Relaxed surfaces of MoHf3Zn2 (P-3m1)

Miller indices refer to the conventional cell with roughly a = 4.7 Å, c = 5.7 Å. A slab's termination, or an adsorbate's site, needn't be the most stable one. Unless it was free, the lattice is the bulk crystal's, which may come from another functional.

A (0001) slab (9 Hf, 3 Mo and 6 Zn atoms), relaxed in r2SCAN with the first 8 atoms held:
18
Lattice="4.6596 0 0 -2.3298 4.0353 0 0 0 31.1841" pbc="T T F"
Hf 0 0 12.204
Zn 0 2.69 13.24
Hf 2.33 1.345 14.097
Mo 0 0 15.074
Hf 0 2.69 16.051
Zn 2.33 1.345 16.909
Hf 0 0 17.944
Zn 0 2.69 18.98
Zn 0 2.69 7.705
Hf 2.33 1.345 8.338
Mo 0 0 9.268
Hf 0 2.69 10.306
Zn 2.33 1.345 11.123
Hf 2.33 1.345 19.838
Mo 0 0 20.825
Hf 0 2.69 21.783
Zn 2.33 1.345 22.746
Hf 0 0 23.466

A (0001) slab (18 Hf, 6 Mo and 12 Zn atoms), relaxed in r2SCAN with the first 18 atoms held:
36
Lattice="4.6596 0 0 0 8.0706 0 0 0 32.2195" pbc="T T F"
Hf 0 0 12.204
Hf 2.33 4.035 12.204
Zn 0 2.69 13.24
Zn 2.33 6.725 13.24
Hf 2.33 1.345 14.097
Hf 0 5.38 14.097
Mo 0 0 15.074
Mo 2.33 4.035 15.074
Hf 0 2.69 16.051
Hf 2.33 6.725 16.051
Zn 2.33 1.345 16.909
Zn 0 5.38 16.909
Hf 0 0 17.944
Hf 2.33 4.035 17.944
Zn 0 2.69 18.98
Zn 2.33 6.725 18.98
Hf 2.33 1.345 19.837
Hf 0 5.38 19.837
Zn 2.33 6.77 7.722
Hf 2.33 1.46 8.377
Hf 0 5.272 8.351
Mo 0 8.038 9.297
Mo 2.33 4.08 9.41
Hf 0 2.661 10.195
Hf 2.33 6.749 10.326
Zn 2.33 1.363 11.151
Zn 0 5.364 11.154
Mo 0 8.066 20.846
Mo 2.33 4.034 20.853
Hf 0 2.668 21.745
Hf 2.33 6.744 21.786
Zn 0 5.371 22.706
Zn 2.33 1.346 22.77
Hf 2.33 4.123 23.524
Hf 0 7.974 23.516
Zn 0 2.659 24.389

A (10-10) slab (12 Hf, 4 Mo and 8 Zn atoms), relaxed in r2SCAN:
24
Lattice="4.6596 0 0 0 5.7398 0 0 0 29.7961" pbc="T T F"
Hf 0 4.902 7.587
Zn 0 1.963 7.655
Hf 2.33 2.984 8.767
Mo 2.33 0.004 8.878
Hf 0 0.966 10.207
Zn 0 3.908 10.185
Zn 2.33 1.862 11.519
Hf 2.33 4.78 11.549
Mo 0 0.002 12.891
Hf 0 2.872 12.891
Hf 2.33 0.984 14.224
Zn 2.33 3.916 14.226
Zn 0 1.824 15.57
Hf 0 4.756 15.572
Hf 2.33 2.867 16.906
Mo 2.33 5.738 16.905
Hf 0 0.96 18.247
Zn 0 3.878 18.278
Zn 2.33 1.832 19.611
Hf 2.33 4.773 19.589
Mo 0 5.736 20.918
Hf 0 2.756 21.029
Zn 2.33 3.776 22.141
Hf 2.33 0.838 22.209

A (01-12) slab (15 Hf, 5 Mo and 10 Zn atoms), relaxed in r2SCAN:
30
Lattice="4.6596 0 0 0 9.9036 0 0 0 24.4834" pbc="T T F"
Zn 2.33 3.37 7.581
Hf 0 5.014 7.585
Hf 0 8.174 7.571
Zn 2.33 9.829 7.61
Hf 0 1.618 7.692
Mo 2.33 6.541 7.705
Mo 0 9.88 9.819
Hf 2.33 1.671 9.881
Hf 2.33 4.949 9.934
Zn 0 6.629 9.878
Hf 2.33 8.193 9.904
Zn 0 3.294 9.981
Zn 2.33 0.022 12.153
Hf 0 1.624 12.227
Mo 2.33 3.288 12.242
Hf 0 8.24 12.242
Hf 0 4.953 12.256
Zn 2.33 6.555 12.331
Hf 2.33 1.628 14.549
Zn 0 3.283 14.502
Hf 2.33 4.906 14.603
Hf 2.33 8.288 14.579
Zn 0 9.851 14.606
Mo 0 6.6 14.664
Mo 2.33 0.036 16.778
Hf 0 4.959 16.791
Hf 0 1.563 16.899
Zn 2.33 3.207 16.903
Zn 2.33 6.651 16.874
Hf 0 8.306 16.912

A (11-20) slab (15 Hf, 5 Mo and 10 Zn atoms), relaxed in r2SCAN:
30
Lattice="5.7398 0 0 0 8.0706 0 0 0 24.3191" pbc="T T F"
Zn 3.845 1.349 7.536
Hf 0.943 1.413 7.548
Hf 2.87 4.035 7.525
Zn 1.894 6.722 7.536
Hf 4.796 6.658 7.548
Mo 0 4.035 7.658
Mo 0 0 9.748
Hf 2.87 0 9.81
Hf 4.751 2.717 9.837
Hf 0.989 5.354 9.837
Zn 1.819 2.676 9.862
Zn 3.921 5.395 9.862
Hf 0.95 1.331 12.16
Zn 3.87 1.348 12.16
Mo 0 4.035 12.16
Hf 2.87 4.035 12.16
Zn 1.87 6.723 12.16
Hf 4.79 6.739 12.16
Hf 2.87 0 14.509
Zn 1.819 2.676 14.457
Hf 4.751 2.717 14.483
Hf 0.989 5.354 14.483
Zn 3.921 5.395 14.457
Mo 0 0 14.572
Mo 0 4.035 16.661
Zn 3.845 1.349 16.783
Hf 0.943 1.413 16.771
Hf 2.87 4.035 16.794
Zn 1.894 6.722 16.783
Hf 4.796 6.658 16.771

A (10-11) slab (15 Hf, 5 Mo and 10 Zn atoms), relaxed in r2SCAN with the first 12 atoms held:
30
Lattice="4.6596 0 0 2.3298 7.0164 0 0 0 29.912" pbc="T T F"
Zn 2.33 2.328 12.418
Mo 4.66 0.054 12.463
Zn 4.66 4.796 12.509
Hf 2.33 0.079 14.126
Hf 4.66 2.402 14.114
Hf 2.33 4.724 14.102
Zn 4.66 0.007 15.719
Zn 2.33 2.475 15.81
Mo 4.66 4.75 15.764
Hf 2.33 0.081 17.415
Hf 4.66 2.403 17.403
Hf 2.33 4.775 17.427
Hf 2.33 0.052 7.634
Hf 4.66 2.344 7.581
Hf 2.33 4.742 7.653
Mo 2.33 2.401 9.056
Zn 4.66 4.624 9.126
Zn 4.66 0.12 9.216
Hf 2.33 0.017 10.827
Hf 2.33 4.744 10.835
Hf 4.66 2.401 10.856
Mo 2.33 2.448 19.007
Zn 4.66 4.672 19.028
Zn 4.66 0.177 19.152
Hf 2.33 0.091 20.657
Hf 4.66 2.427 20.805
Hf 2.33 4.784 20.802
Mo 4.66 0.098 22.16
Zn 2.33 2.27 22.361
Zn 4.66 4.915 22.362

A (01-11) slab (30 Hf, 10 Mo and 20 Zn atoms), relaxed in r2SCAN:
60
Lattice="4.6596 0 0 0 14.0327 0 0 0 31.5057" pbc="T T F"
Hf 0 2.176 7.747
Zn 2.33 3.887 8.071
Zn 0 11.071 8.266
Hf 0 5.403 8.634
Hf 2.33 12.729 8.566
Mo 2.33 6.829 9.209
Mo 0 0.054 9.287
Hf 2.33 1.58 9.735
Hf 0 8.497 9.654
Zn 2.33 10.143 10.034
Zn 0 3.048 10.391
Hf 2.33 4.673 10.841
Hf 0 11.722 10.789
Zn 0 6.26 11.318
Zn 2.33 13.327 11.325
Hf 2.33 7.805 11.803
Hf 0 0.757 12.027
Mo 0 9.327 12.359
Mo 2.33 2.314 12.519
Hf 2.33 10.92 12.947
Hf 0 3.891 13.055
Zn 2.33 5.403 13.584
Zn 0 12.376 13.624
Hf 0 7.012 14.05
Hf 2.33 13.998 14.152
Zn 2.33 8.61 14.542
Zn 0 1.603 14.68
Hf 2.33 3.071 15.233
Hf 0 10.081 15.184
Mo 0 4.642 15.753
Mo 2.33 11.658 15.753
Hf 2.33 6.212 16.273
Hf 0 13.235 16.321
Zn 0 7.68 16.826
Zn 2.33 0.674 16.964
Hf 2.33 9.318 17.354
Hf 0 2.271 17.456
Zn 2.33 3.881 17.922
Zn 0 10.94 17.882
Hf 0 5.393 18.451
Hf 2.33 12.396 18.559
Mo 2.33 6.969 18.987
Mo 0 13.989 19.147
Hf 0 8.527 19.479
Hf 2.33 1.478 19.703
Zn 0 3.024 20.188
Zn 2.33 9.989 20.181
Hf 2.33 4.61 20.665
Hf 0 11.594 20.717
Zn 0 6.236 21.115
Zn 2.33 13.173 21.471
Hf 2.33 7.703 21.77
Hf 0 0.787 21.852
Mo 0 9.229 22.219
Mo 2.33 2.454 22.297
Hf 0 3.881 22.872
Hf 2.33 10.587 22.939
Zn 0 12.245 23.239
Zn 2.33 5.396 23.435
Hf 0 7.107 23.759

A (10-13) slab (36 Hf, 12 Mo and 24 Zn atoms), relaxed in r2SCAN:
72
Lattice="9.3191 0 0 2.3298 13.3977 0 0 0 25.3728" pbc="T T F"
Hf 2.33 10.698 7.88
Mo 2.327 13.331 7.927
Hf 6.987 10.537 8.004
Zn 6.994 7.808 8.232
Zn 2.324 7.854 8.203
Hf 2.358 4.975 8.526
Hf 6.96 4.953 8.528
Zn 2.171 2.028 8.694
Zn 7.148 2.015 8.694
Hf 4.632 12.596 9.017
Hf 9.345 12.591 9.021
Mo 4.693 9.848 9.31
Mo 9.285 9.841 9.303
Hf 4.658 6.943 9.413
Hf 9.319 6.901 9.411
Zn 9.322 4.033 9.642
Zn 4.655 4.094 9.744
Hf 4.658 1.276 10.075
Hf 9.321 1.214 10.219
Zn 2.331 11.814 10.382
Zn 6.987 11.808 10.425
Hf 2.322 9.042 10.659
Hf 6.997 9.025 10.708
Mo 2.33 6.118 10.881
Mo 6.989 6.101 10.883
Hf 2.329 3.263 11.205
Hf 6.989 3.258 11.205
Zn 2.355 0.447 11.634
Zn 6.964 0.441 11.635
Hf 4.65 10.992 11.891
Hf 9.329 10.979 11.887
Zn 9.331 8.047 11.985
Zn 4.647 8.096 11.989
Hf 9.318 5.245 12.31
Hf 4.662 5.289 12.313
Mo 4.659 2.436 12.575
Mo 9.319 2.482 12.797
Hf 2.328 13.027 13.06
Hf 6.991 13.071 13.063
Zn 2.342 10.219 13.383
Zn 6.977 10.269 13.388
Hf 2.34 7.324 13.482
Hf 6.98 7.337 13.486
Zn 2.304 4.471 13.739
Zn 7.014 4.477 13.738
Hf 2.331 1.655 14.168
Hf 6.989 1.661 14.168
Mo 4.659 12.198 14.492
Mo 9.319 12.215 14.49
Hf 4.668 9.274 14.714
Hf 9.312 9.291 14.665
Zn 9.322 6.507 14.947
Zn 4.659 6.502 14.991
Hf 4.658 3.704 15.154
Hf 9.32 3.642 15.298
Zn 9.324 0.824 15.629
Zn 4.656 0.885 15.731
Hf 2.332 11.373 15.96
Hf 6.989 11.415 15.962
Mo 2.297 8.468 16.063
Mo 7.023 8.475 16.07
Hf 2.357 5.72 16.356
Hf 6.963 5.725 16.352
Zn 2.488 2.89 16.679
Zn 6.831 2.904 16.679
Hf 4.632 13.34 16.847
Hf 9.348 13.363 16.845
Zn 9.314 10.508 17.141
Zn 4.665 10.462 17.17
Mo 4.663 4.985 17.445
Hf 9.321 7.778 17.368
Hf 4.66 7.618 17.493

A (12-32) slab (24 Hf, 8 Mo and 16 Zn atoms), relaxed in r2SCAN:
48
Lattice="7.3931 0 0 1.5196 10.8389 0 0 0 24.5017" pbc="T T F"
Hf 2.068 1.065 7.64
Hf 8.324 8.418 7.637
Zn 7.401 2.935 7.725
Zn 6.001 10.195 7.677
Hf 5.214 4.78 7.803
Mo 2.882 6.679 7.786
Zn 2.82 3.623 8.487
Zn 5.919 7.284 8.771
Hf 5.078 1.824 8.885
Hf 8.124 5.461 8.878
Hf 3.716 9.025 8.908
Mo 8.902 10.809 8.925
Mo 5.929 4.166 10.246
Hf 3.686 5.981 10.207
Hf 6.755 9.622 10.242
Zn 2.878 0.524 10.275
Hf 0.796 2.383 10.253
Zn 1.605 7.829 10.261
Zn 5.964 1.266 11.514
Hf 3.665 3.023 11.517
Zn 1.41 4.786 11.618
Hf 6.675 6.644 11.551
Mo 4.449 8.432 11.595
Hf 2.212 10.217 11.63
Hf 3.712 0.004 12.872
Mo 1.476 1.789 12.906
Zn 4.515 5.435 12.883
Hf 6.642 3.578 12.95
Hf 2.259 7.198 12.984
Zn 7.354 8.955 12.988
Zn 4.32 2.392 14.241
Hf 5.129 7.839 14.248
Zn 3.047 9.698 14.226
Hf 6.562 0.6 14.26
Hf 2.239 4.241 14.294
Mo 7.388 6.056 14.255
Hf 2.208 1.196 15.594
Hf 5.194 4.76 15.624
Hf 8.24 8.397 15.616
Mo 5.935 10.251 15.577
Zn 7.399 2.938 15.731
Zn 3.104 6.599 16.015
Mo 3.042 3.543 16.715
Hf 8.104 5.442 16.698
Zn 7.317 0.027 16.825
Zn 5.917 7.286 16.777
Hf 4.994 1.803 16.865
Hf 3.857 9.157 16.862

A (10-14) slab (24 Hf, 8 Mo and 16 Zn atoms), relaxed in r2SCAN:
48
Lattice="4.6596 0 0 0 17.1314 0 0 0 24.6126" pbc="T T F"
Hf 0 1.052 7.737
Zn 0 3.95 7.7
Hf 0 6.811 7.704
Zn 0 15.26 7.653
Mo 0 9.535 7.887
Hf 0 12.422 7.863
Zn 2.33 11.174 8.505
Hf 2.33 2.888 8.826
Zn 2.33 17.099 8.778
Hf 2.33 14.231 8.931
Mo 2.33 5.788 9.006
Hf 2.33 8.515 9.096
Mo 0 1.949 10.199
Hf 0 16.208 10.244
Hf 0 4.882 10.272
Hf 0 10.508 10.3
Zn 0 7.646 10.361
Zn 0 13.41 10.439
Hf 2.33 0.935 11.528
Zn 2.33 3.776 11.492
Mo 2.33 15.19 11.546
Hf 2.33 12.339 11.559
Hf 2.33 6.644 11.726
Zn 2.33 9.535 11.758
Zn 0 0.037 12.855
Hf 0 2.927 12.886
Zn 0 5.795 13.12
Hf 0 8.637 13.085
Mo 0 11.513 13.066
Hf 0 14.364 13.053
Zn 2.33 13.293 14.174
Zn 2.33 1.925 14.252
Hf 2.33 4.69 14.341
Hf 2.33 16.194 14.313
Mo 2.33 7.623 14.414
Hf 2.33 10.495 14.369
Hf 0 1.056 15.517
Mo 0 3.783 15.607
Hf 0 12.472 15.682
Hf 0 6.684 15.786
Zn 0 9.603 15.834
Zn 0 15.529 16.107
Mo 2.33 0.037 16.726
Hf 2.33 14.281 16.749
Hf 2.33 2.76 16.909
Zn 2.33 5.622 16.913
Hf 2.33 8.52 16.875
Zn 2.33 11.443 16.959

A (10-12) slab (15 Hf, 5 Mo and 10 Zn atoms), relaxed in r2SCAN with the first 12 atoms held:
30
Lattice="4.6596 0 0 0 9.9036 0 0 0 26.6461" pbc="T T F"
Zn 0 2.198 11.27
Hf 2.33 7.183 11.317
Hf 0 9.412 12.13
Zn 2.33 4.494 12.178
Hf 2.33 1.702 12.893
Mo 0 6.653 12.893
Zn 2.33 8.813 13.608
Hf 0 3.895 13.656
Zn 0 1.205 14.516
Hf 2.33 6.123 14.469
Mo 2.33 3.365 15.232
Hf 0 8.317 15.232
Zn 2.33 1.501 7.518
Mo 0 3.295 8.392
Hf 2.33 8.5 8.42
Hf 0 0.719 8.928
Zn 2.33 5.482 8.928
Hf 2.33 2.85 9.849
Zn 0 7.862 9.772
Hf 0 5.037 10.46
Mo 2.33 0.029 10.598
Hf 2.33 0.564 16.02
Zn 0 5.496 15.959
Zn 2.33 7.783 16.849
Hf 0 2.837 16.851
Hf 2.33 4.97 17.456
Mo 0 9.822 17.564
Zn 2.33 2.197 18.222
Hf 0 7.247 18.211
Hf 2.33 9.462 19.001

A (20-21) slab (18 Hf, 6 Mo and 12 Zn atoms), relaxed in r2SCAN with the first 14 atoms held:
36
Lattice="4.6596 0 0 2.3298 12.1683 0 0 0 26.7709" pbc="T T F"
Zn 4.66 11.669 11.307
Hf 4.66 4.552 11.657
Mo 2.33 9.492 11.968
Hf 2.33 2.263 12.278
Zn 4.66 7.315 12.628
Hf 4.66 0.031 12.919
Zn 2.33 4.915 13.21
Hf 4.66 9.967 13.56
Mo 4.66 2.739 13.871
Hf 2.33 7.678 14.182
Zn 2.33 0.562 14.532
Hf 4.66 5.446 14.823
Zn 2.33 10.33 15.114
Hf 2.33 3.214 15.464
Zn 4.66 0.685 7.619
Mo 4.66 10.999 8.337
Hf 4.66 3.604 8.625
Zn 2.33 8.75 8.754
Hf 2.33 1.381 9.11
Zn 4.66 6.328 9.456
Hf 2.33 11.327 9.822
Mo 2.33 4.018 10.078
Hf 4.66 9.071 10.28
Zn 4.66 1.911 10.752
Hf 2.33 6.866 10.933
Mo 4.66 8.117 15.893
Hf 4.66 0.936 16.078
Zn 2.33 5.99 16.433
Hf 4.66 10.805 16.814
Zn 4.66 3.57 17.016
Hf 2.33 8.618 17.358
Mo 2.33 1.487 17.701
Hf 4.66 6.295 17.883
Zn 2.33 11.423 18.228
Hf 2.33 4.014 18.51
Hf 4.66 1.858 19.143

A (02-21) slab (36 Hf, 12 Mo and 24 Zn atoms), relaxed in r2SCAN:
72
Lattice="4.6596 0 0 0 24.3365 0 0 0 26.4208" pbc="T T F"
Hf 0 10.842 7.544
Hf 0 2.352 7.681
Hf 2.33 23.271 7.686
Zn 2.33 3.952 8.408
Zn 0 8 8.48
Mo 2.33 11.919 8.481
Zn 0 16.3 8.664
Zn 2.33 20.472 8.655
Mo 0 24.322 8.783
Hf 2.33 9.377 9.236
Hf 0 5.265 9.342
Hf 0 13.45 9.295
Hf 0 21.673 9.437
Hf 2.33 1.388 9.544
Hf 2.33 17.765 9.491
Zn 2.33 14.88 10.122
Mo 2.33 6.622 10.197
Zn 0 10.811 10.276
Zn 0 2.592 10.527
Mo 0 18.987 10.463
Zn 2.33 23.068 10.462
Hf 0 8.009 11.179
Hf 2.33 12.166 11.169
Hf 2.33 4.075 11.335
Hf 0 16.289 11.268
Hf 2.33 20.314 11.438
Hf 0 24.293 11.539
Zn 2.33 9.369 12.091
Mo 0 13.506 12.094
Zn 0 5.415 12.194
Zn 2.33 17.681 12.273
Mo 2.33 1.345 12.406
Zn 0 21.515 12.412
Hf 2.33 6.725 13.105
Hf 0 10.796 13.079
Hf 2.33 14.892 13.066
Hf 0 2.704 13.316
Hf 2.33 22.971 13.341
Hf 0 18.874 13.355
Mo 0 8.085 14.014
Zn 2.33 12.251 14.009
Zn 0 16.086 14.147
Zn 2.33 4.014 14.227
Zn 0 0.061 14.33
Mo 2.33 20.26 14.327
Hf 2.33 9.474 14.882
Hf 0 13.452 14.983
Hf 0 5.355 15.086
Hf 2.33 1.42 15.242
Hf 2.33 17.477 15.153
Hf 0 21.6 15.252
Zn 2.33 6.838 15.894
Zn 0 10.698 15.959
Mo 2.33 14.779 15.958
Zn 2.33 22.955 16.145
Mo 0 2.808 16.224
Zn 0 18.886 16.299
Hf 0 8.042 16.877
Hf 0 16.001 16.93
Hf 2.33 12.094 16.984
Hf 2.33 4.164 17.079
Hf 2.33 20.316 17.126
Hf 0 0.053 17.185
Mo 2.33 9.445 17.638
Zn 0 13.294 17.766
Zn 2.33 17.466 17.757
Zn 2.33 1.43 17.94
Mo 0 21.847 17.94
Zn 0 5.477 18.012
Hf 2.33 7.077 18.74
Hf 0 10.495 18.735
Hf 2.33 22.924 18.877

A (11-21) slab (30 Hf, 10 Mo and 20 Zn atoms), relaxed in r2SCAN:
60
Lattice="7.3931 0 0 1.4172 13.5247 0 0 0 25.7937" pbc="T T F"
Mo 1.55 13.349 7.866
Hf 3.698 3.96 8.049
Hf 7.998 10.86 7.96
Zn 2.787 1.276 8.306
Zn 7.409 8.057 8.34
Hf 3.646 12.003 8.558
Hf 6.728 5.233 8.652
Zn 6.028 2.52 8.876
Zn 2.82 9.33 9.026
Hf 2.176 6.526 9.326
Hf 6.617 13.337 9.29
Mo 1.56 3.893 9.647
Mo 5.907 10.618 9.711
Hf 5.131 7.881 9.96
Hf 0.738 1.053 10.1
Zn 4.388 5.198 10.378
Zn 1.404 11.931 10.356
Hf 3.704 2.413 10.692
Hf 8.036 9.199 10.79
Zn 7.444 6.395 11.121
Zn 4.461 13.136 11.112
Hf 6.649 3.695 11.446
Hf 3.68 10.469 11.437
Mo 2.971 7.705 11.74
Mo 5.921 0.946 11.845
Hf 2.227 4.96 12.213
Hf 6.637 11.731 12.188
Zn 5.777 9.021 12.494
Zn 1.411 2.277 12.566
Hf 5.167 6.288 12.874
Hf 2.175 13.009 12.92
Zn 4.513 3.496 13.228
Zn 1.565 10.276 13.299
Hf 3.698 0.812 13.581
Hf 8.098 7.566 13.606
Mo 7.397 4.826 13.949
Mo 4.37 11.592 14.054
Hf 6.669 2.077 14.348
Hf 3.662 8.829 14.357
Zn 2.881 6.162 14.681
Zn 7.291 12.902 14.673
Hf 6.699 10.098 15.004
Hf 2.221 3.36 15.101
Zn 1.537 0.575 15.416
Zn 5.938 7.366 15.437
Hf 5.187 4.719 15.694
Hf 2.21 11.416 15.834
Mo 4.365 1.879 16.146
Mo 1.435 8.68 16.082
Hf 0.725 5.96 16.503
Hf 5.166 12.771 16.468
Zn 4.522 9.968 16.768
Zn 7.29 3.252 16.918
Hf 6.59 0.539 17.141
Hf 3.696 7.295 17.236
Zn 3.137 4.496 17.488
Zn 7.326 11.24 17.454
Hf 2.226 1.813 17.744
Hf 6.737 8.437 17.834
Mo 5.792 5.948 17.927

A (11-22) slab (18 Hf, 6 Mo and 12 Zn atoms), relaxed in r2SCAN:
36
Lattice="7.3931 0 0 0 8.0706 0 0 0 25.3492" pbc="T T F"
Zn 7.25 6.883 7.62
Hf 3.687 2.636 7.794
Hf 0.79 4.115 8.305
Mo 4.618 8.061 8.347
Zn 1.455 1.354 8.76
Hf 5.214 5.404 8.844
Zn 6.016 2.61 9.19
Hf 2.317 6.787 9.22
Mo 2.969 4.028 9.895
Hf 6.7 0.006 10.031
Hf 3.775 1.31 10.555
Zn 0.151 5.433 10.65
Zn 4.392 6.744 11.137
Hf 0.755 2.674 11.171
Hf 5.267 4.026 11.732
Mo 1.535 8.03 11.79
Hf 2.307 5.372 12.369
Zn 5.993 1.36 12.458
Zn 2.971 2.675 12.891
Hf 6.657 6.734 12.98
Hf 3.697 0.01 13.617
Mo 0.036 4.076 13.559
Hf 0.815 1.361 14.178
Zn 4.572 5.361 14.212
Zn 1.42 6.673 14.699
Hf 5.189 2.725 14.794
Hf 2.264 4.03 15.319
Mo 5.995 0.008 15.454
Hf 6.646 5.319 16.129
Zn 2.948 1.425 16.159
Hf 3.75 6.701 16.506
Zn 0.116 2.682 16.59
Mo 4.346 4.045 17.002
Hf 0.781 7.991 17.044
Hf 5.277 1.399 17.556
Zn 1.714 5.223 17.729
